Relaxed crystal structures

K2ZrSnS4 (P2/c), relaxed in r2SCAN+rVV10:
{"group": "P2/c", "cell": {"a": 7.544, "b": 8.129, "c": 6.852, "beta": 108.54}, "sites": [["Zr", "2e", 0, 0.128, 0.25], ["Sn", "2e", 0, 0.6272, 0.25], ["K", "2f", 0.5, 0.3821, 0.25], ["K", "2f", 0.5, 0.8821, 0.25], ["S", "4g", 0.1943, 0.1137, 0.9949], ["S", "4g", 0.206, 0.6527, 0.9684]]}

SnNb3S6 (P6322), relaxed in r2SCAN+rVV10:
{"group": "P6_322", "cell": {"a": 5.807, "c": 14.351}, "sites": [["Sn", "2c", "1/3", "2/3", 0.25], ["Nb", "2a", 0, 0, 0], ["Nb", "4f", "1/3", "2/3", 0.9989], ["S", "12i", 0.3327, 0.0006, 0.1083]]}

SnTa2WS6 (P6322), relaxed in r2SCAN+rVV10:
{"group": "P6_322", "cell": {"a": 5.677, "c": 14.571}, "sites": [["Sn", "2c", "1/3", "2/3", 0.25], ["W", "2a", 0, 0, 0], ["Ta", "4f", "1/3", "2/3", 1.0004], ["S", "12i", 0.3291, 0.0043, 0.1073]]}

Rb2ZrSnS4 (C2/c), relaxed in r2SCAN+rVV10:
{"group": "C2/c", "cell": {"a": 15.661, "b": 8.246, "c": 6.863, "beta": 108.41}, "sites": [["Zr", "4e", 0, 0.1295, 0.25], ["Sn", "4e", 0, 0.6337, 0.25], ["Rb", "8f", 0.2449, 0.3851, 0.2224], ["S", "8f", 0.0927, 0.1115, 0.9933], ["S", "8f", 0.1, 0.6589, 0.9673]]}

ZrSnMo2S6 (P6322), relaxed in r2SCAN+rVV10:
{"group": "P6_322", "cell": {"a": 5.762, "c": 14.495}, "sites": [["Sn", "2c", "1/3", "2/3", 0.25], ["Zr", "2a", 0, 0, 0], ["Mo", "4f", "1/3", "2/3", 1.0002], ["S", "12i", 0.3485, 0.0027, 0.1073]]}

Tl2ZrSnS4 (C2/c), relaxed in r2SCAN+rVV10:
{"group": "C2/c", "cell": {"a": 15.364, "b": 8.074, "c": 6.747, "beta": 108.45}, "sites": [["Zr", "4e", 0, 0.1232, 0.25], ["Sn", "4e", 0, 0.6235, 0.25], ["Tl", "8f", 0.2492, 0.376, 0.238], ["S", "8f", 0.096, 0.1118, 0.9959], ["S", "8f", 0.1032, 0.6536, 0.9681]]}

Na2ZrSnS4 (C2/c), relaxed in r2SCAN:
{"group": "C2/c", "cell": {"a": 13.809, "b": 8.013, "c": 6.778, "beta": 109.8}, "sites": [["Zr", "4e", 0, 0.1287, 0.25], ["Sn", "4e", 0, 0.6225, 0.25], ["Na", "8f", 0.2477, 0.3787, 0.2322], ["S", "8f", 0.1096, 0.1118, 0.004], ["S", "8f", 0.1154, 0.6507, 0.9755]]}

K4Zr3Sn2S10 (C2), relaxed in r2SCAN+rVV10:
{"group": "C2", "cell": {"a": 6.862, "b": 19.422, "c": 7.589, "beta": 107.03}, "sites": [["Zr", "2a", 0, 0, 0], ["Zr", "2a", 0, 0.1986, 0], ["Zr", "2a", 0, 0.7974, 0], ["Sn", "2a", 0, 0.3978, 0], ["Sn", "2a", 0, 0.5973, 0], ["K", "2b", 0, 0.507, 0.5], ["K", "2b", 0, 0.8888, 0.5], ["K", "2b", 0, 0.1072, 0.5], ["K", "2b", 0, 0.3008, 0.5], ["S", "4c", 0.7633, -0.002, 0.2072], ["S", "4c", 0.7445, 0.2069, 0.1937], ["S", "4c", 0.747, 0.7889, 0.1973], ["S", "4c", 0.712, 0.3984, 0.1961], ["S", "4c", 0.7105, 0.5984, 0.1926]]}

K4Zr3Sn2S10 (P-1), relaxed in r2SCAN+rVV10:
{"group": "P-1", "cell": {"a": 6.877, "b": 10.285, "c": 7.579, "alpha": 106.43, "beta": 80.54, "gamma": 109.47}, "sites": [["Zr", "1a", 0, 0, 0], ["Zr", "2i", 0.2, 0.4, -0.0034], ["Sn", "2i", 0.405, 0.7992, 0.0008], ["K", "2i", 0.6849, 0.8822, 0.5097], ["K", "2i", 0.8928, 0.3068, 0.5012], ["S", "2i", 0.679, 0.0374, 0.2071], ["S", "2i", 0.8748, 0.4523, 0.194], ["S", "2i", 0.4565, 0.6183, 0.1971], ["S", "2i", 0.0338, 0.8385, 0.1992], ["S", "2i", 0.2281, 0.238, 0.1907]]}

K4Hf3Sn2S10 (P-1), relaxed in r2SCAN+rVV10:
{"group": "P-1", "cell": {"a": 6.859, "b": 10.218, "c": 7.58, "alpha": 106.21, "beta": 80.45, "gamma": 109.52}, "sites": [["Hf", "1a", 0, 0, 0], ["Hf", "2i", 0.1998, 0.4, -0.0033], ["Sn", "2i", 0.4051, 0.7988, 0.0008], ["K", "2i", 0.6839, 0.8806, 0.5109], ["K", "2i", 0.8898, 0.3065, 0.5015], ["S", "2i", 0.6813, 0.0367, 0.2069], ["S", "2i", 0.8794, 0.4551, 0.1935], ["S", "2i", 0.4581, 0.6141, 0.1969], ["S", "2i", 0.0301, 0.8379, 0.1977], ["S", "2i", 0.2236, 0.2372, 0.1894]]}

SnTa2MoS6 (P6322), relaxed in r2SCAN+rVV10:
{"group": "P6_322", "cell": {"a": 5.691, "c": 14.542}, "sites": [["Sn", "2c", "1/3", "2/3", 0.25], ["Mo", "2a", 0, 0, 0], ["Ta", "4f", "1/3", "2/3", 0.0002], ["S", "12i", 0.33, 0.0031, 0.1072]]}

SnTa2MoS6 (P6322), relaxed in r2SCAN:
{"group": "P6_322", "cell": {"a": 5.716, "c": 14.647}, "sites": [["Sn", "2c", "1/3", "2/3", 0.25], ["Mo", "2a", 0, 0, 0], ["Ta", "4f", "1/3", "2/3", -0.0001], ["S", "12i", 0.3298, 0.0019, 0.1061]]}
